Relaxed structures from a DFT study of one Ag atom on free-standing monolayer 1H-WSe2 with a vacancy of one W and all its six Se neighbours

They can include metastable forms and reference structures, such as a clean host or a free molecule. Learned potentials proposed many of the starting structures, and made any amorphous part.

A slab (Se48W26), relaxed in r2SCAN+rVV10:
74
Lattice="14.8463 8.5715 0 -14.8463 8.5715 0 0 0 17" pbc="T T F"
Se -8.201 4.734 6.843
Se -1.598 4.739 6.794
Se 1.593 4.738 6.798
Se 8.183 4.726 6.839
Se -9.947 7.584 6.798
Se -6.597 7.598 6.842
Se -3.282 7.633 6.843
Se 3.28 7.633 6.842
Se 6.601 7.599 6.844
Se 9.945 7.562 6.796
Se -0.002 7.676 6.843
Se -4.966 10.49 6.844
Se 4.968 10.486 6.843
Se -3.325 13.406 6.797
Se 3.304 13.392 6.795
Se 2.936 1.696 6.921
Se -4.865 4.675 6.858
Se 4.864 4.684 6.854
Se 11.938 10.241 6.917
Se -8.358 10.444 6.854
Se 8.365 10.443 6.854
Se -1.62 10.596 6.854
Se 1.615 10.594 6.858
Se -0.009 13.792 6.917
W 4.788 2.766 8.5
W -1.35 2.982 8.5
W 1.342 2.978 8.5
W -9.886 5.706 8.5
W -6.542 5.681 8.5
W -3.243 5.697 8.5
W -0.003 5.73 8.5
W 3.242 5.699 8.5
W 6.537 5.679 8.5
W 9.856 5.691 8.501
W -11.597 8.247 8.5
W 11.601 8.194 8.501
W -8.291 8.531 8.5
W 8.294 8.535 8.5
W -4.95 8.573 8.5
W -1.649 8.643 8.5
W 1.648 8.639 8.5
W 4.948 8.571 8.5
W 10.069 11.324 8.5
W -6.661 11.395 8.5
W 6.659 11.396 8.5
W -3.308 11.489 8.5
W 3.312 11.487 8.5
W -0.007 11.632 8.5
W -1.951 14.525 8.501
W 1.907 14.486 8.5
Se 2.937 1.696 10.079
Se -4.865 4.676 10.142
Se 4.864 4.684 10.146
Se 11.938 10.241 10.084
Se -8.359 10.444 10.146
Se 8.365 10.444 10.146
Se -1.62 10.596 10.146
Se 1.615 10.594 10.142
Se -0.009 13.792 10.084
Se -8.201 4.734 10.156
Se -1.598 4.739 10.205
Se 1.593 4.739 10.202
Se 8.183 4.726 10.162
Se -9.947 7.584 10.202
Se -6.597 7.598 10.158
Se -3.282 7.633 10.156
Se 3.28 7.633 10.158
Se 6.6 7.599 10.157
Se 9.945 7.562 10.205
Se -0.002 7.676 10.156
Se -4.966 10.49 10.157
Se 4.968 10.486 10.156
Se -3.325 13.405 10.204
Se 3.304 13.391 10.205

A slab (Se48W26), relaxed in r2SCAN+rVV10:
74
Lattice="14.8463 8.5715 0 -14.8463 8.5715 0 0 0 17" pbc="T T F"
Se -8.206 4.738 6.843
Se 8.193 4.738 6.844
Se -1.582 4.752 6.796
Se 1.569 4.752 6.796
Se -9.952 7.589 6.795
Se -6.603 7.6 6.843
Se -3.287 7.63 6.844
Se 3.273 7.63 6.844
Se 6.59 7.6 6.844
Se 9.938 7.589 6.795
Se -0.007 7.696 6.839
Se -4.976 10.489 6.842
Se 4.962 10.489 6.843
Se -3.313 13.397 6.799
Se 3.299 13.397 6.798
Se -2.906 1.687 6.917
Se 2.892 1.687 6.916
Se -4.868 4.68 6.854
Se 4.854 4.68 6.854
Se -8.373 10.451 6.858
Se 8.359 10.45 6.858
Se -1.63 10.591 6.855
Se 1.616 10.591 6.855
Se -0.007 13.755 6.922
W -4.777 2.765 8.5
W 4.764 2.764 8.5
W -1.301 3.003 8.5
W 1.287 3.002 8.5
W -9.891 5.712 8.5
W -6.545 5.681 8.5
W -3.251 5.696 8.5
W 3.237 5.696 8.5
W 6.532 5.681 8.5
W 9.877 5.712 8.5
W -0.007 5.765 8.5
W -11.597 8.253 8.5
W 11.584 8.253 8.5
W -8.299 8.534 8.5
W 8.285 8.534 8.5
W -4.955 8.575 8.5
W -1.656 8.646 8.5
W 1.642 8.646 8.5
W 4.941 8.575 8.5
W -6.664 11.4 8.5
W 6.65 11.4 8.5
W -3.32 11.489 8.5
W 3.307 11.489 8.5
W -0.007 11.616 8.5
W -1.914 14.494 8.501
W 1.901 14.494 8.5
Se -2.906 1.688 10.084
Se 2.892 1.687 10.084
Se -4.868 4.68 10.146
Se 4.855 4.68 10.146
Se -8.373 10.45 10.142
Se 8.359 10.451 10.142
Se -1.63 10.591 10.146
Se 1.617 10.591 10.146
Se -0.007 13.755 10.079
Se -8.206 4.738 10.157
Se 8.193 4.738 10.157
Se -1.582 4.752 10.204
Se 1.569 4.752 10.204
Se -9.952 7.589 10.205
Se -6.603 7.6 10.157
Se -3.287 7.63 10.156
Se 3.273 7.63 10.157
Se 6.59 7.6 10.157
Se 9.938 7.589 10.206
Se -0.007 7.696 10.162
Se -4.976 10.489 10.158
Se 4.963 10.489 10.158
Se -3.313 13.397 10.202
Se 3.3 13.397 10.202

A slab (AgSe48W26, net moment 3 μB), relaxed in r2SCAN+rVV10:
75
Lattice="14.8463 8.5715 0 -14.8463 8.5715 0 0 0 17" pbc="T T F"
Se -1.605 4.674 6.83
Se 1.603 4.674 6.83
Se -8.242 4.758 6.843
Se 8.24 4.758 6.844
Se -9.997 7.624 6.83
Se -6.61 7.607 6.843
Se -3.284 7.615 6.843
Se -0.001 7.627 6.844
Se 3.282 7.615 6.843
Se 6.609 7.607 6.843
Se 9.995 7.624 6.83
Se -4.954 10.492 6.843
Se 4.953 10.492 6.843
Se -3.247 13.417 6.83
Se 3.245 13.417 6.829
Se -2.984 1.722 6.883
Se 2.982 1.722 6.883
Se -4.895 4.696 6.853
Se 4.893 4.696 6.853
Se -8.334 10.463 6.853
Se 8.332 10.463 6.853
Se -1.62 10.557 6.853
Se 1.618 10.557 6.853
Se -0.001 13.699 6.883
Ag -0.004 0.002 8.5
W -4.806 2.774 8.5
W -1.354 2.837 8.5
W 1.352 2.837 8.501
W 4.804 2.774 8.5
W -9.925 5.73 8.5
W -6.573 5.689 8.5
W -3.262 5.682 8.5
W -0.001 5.684 8.5
W 3.26 5.682 8.5
W 6.571 5.69 8.5
W 9.923 5.73 8.5
W -11.714 8.325 8.5
W 11.712 8.325 8.5
W -8.296 8.555 8.5
W -4.95 8.572 8.5
W -1.642 8.607 8.5
W 1.64 8.607 8.5
W 4.948 8.572 8.499
W 8.294 8.555 8.5
W -6.634 11.419 8.5
W 6.632 11.419 8.499
W -3.291 11.478 8.5
W 3.29 11.478 8.499
W -0.001 11.596 8.5
W -1.781 14.553 8.5
W 1.78 14.553 8.5
Se -2.984 1.722 10.118
Se 2.982 1.722 10.118
Se -4.896 4.696 10.146
Se 4.894 4.696 10.146
Se -8.334 10.463 10.147
Se 8.331 10.463 10.146
Se -1.62 10.557 10.146
Se 1.619 10.557 10.146
Se -0.001 13.699 10.117
Se -1.605 4.675 10.171
Se 1.604 4.675 10.17
Se -8.242 4.758 10.156
Se 8.24 4.758 10.156
Se -9.997 7.624 10.17
Se -6.61 7.607 10.157
Se -3.284 7.615 10.157
Se -0.001 7.628 10.156
Se 3.283 7.616 10.156
Se 6.609 7.607 10.156
Se 9.995 7.624 10.17
Se -4.954 10.492 10.157
Se 4.953 10.492 10.156
Se -3.247 13.417 10.17
Se 3.245 13.416 10.17

A slab (Se48W26), relaxed in r2SCAN+rVV10:
74
Lattice="14.8463 8.5715 0 -14.8463 8.5715 0 0 0 17" pbc="T T F"
Se -1.632 4.721 6.798
Se 1.559 4.72 6.795
Se 8.162 4.716 6.843
Se -9.983 7.544 6.796
Se -6.639 7.581 6.844
Se -3.318 7.615 6.842
Se 3.243 7.615 6.843
Se 6.558 7.579 6.842
Se 9.908 7.565 6.798
Se -0.037 7.658 6.843
Se -5.007 10.468 6.843
Se 4.927 10.472 6.844
Se 6.625 13.279 6.839
Se -3.343 13.374 6.795
Se 3.287 13.387 6.796
Se -4.903 4.666 6.854
Se 4.827 4.657 6.858
Se -11.976 10.222 6.917
Se 11.871 10.25 6.922
Se -8.403 10.425 6.854
Se 8.32 10.426 6.854
Se -1.654 10.576 6.858
Se 1.582 10.578 6.854
Se -0.029 13.773 6.916
W -1.381 2.96 8.5
W 1.311 2.963 8.5
W -6.575 5.661 8.5
W -3.28 5.681 8.5
W -0.036 5.712 8.5
W 3.204 5.679 8.5
W 6.503 5.663 8.5
W 9.847 5.688 8.5
W -11.639 8.175 8.5
W 11.558 8.228 8.5
W -8.332 8.517 8.5
W 8.252 8.513 8.5
W -4.987 8.553 8.5
W -1.686 8.621 8.5
W 1.61 8.625 8.5
W 4.912 8.555 8.5
W -10.108 11.305 8.5
W 10.02 11.319 8.5
W -6.698 11.377 8.5
W 6.622 11.376 8.5
W -3.35 11.47 8.5
W 3.27 11.471 8.5
W -0.032 11.614 8.5
W 4.953 14.244 8.5
W -1.945 14.467 8.5
W 1.912 14.505 8.5
Se -4.903 4.666 10.146
Se 4.827 4.657 10.142
Se -11.976 10.222 10.083
Se 11.871 10.25 10.078
Se -8.403 10.425 10.146
Se 8.32 10.426 10.146
Se -1.654 10.576 10.142
Se 1.582 10.578 10.146
Se -0.029 13.773 10.084
Se -1.631 4.72 10.202
Se 1.559 4.72 10.205
Se 8.162 4.716 10.157
Se -9.983 7.544 10.204
Se -6.639 7.581 10.156
Se -3.318 7.615 10.158
Se 3.243 7.615 10.157
Se 6.558 7.579 10.158
Se 9.908 7.565 10.202
Se -0.037 7.658 10.157
Se -5.007 10.468 10.157
Se 4.927 10.472 10.156
Se 6.625 13.279 10.161
Se -3.342 13.374 10.205
Se 3.287 13.388 10.204
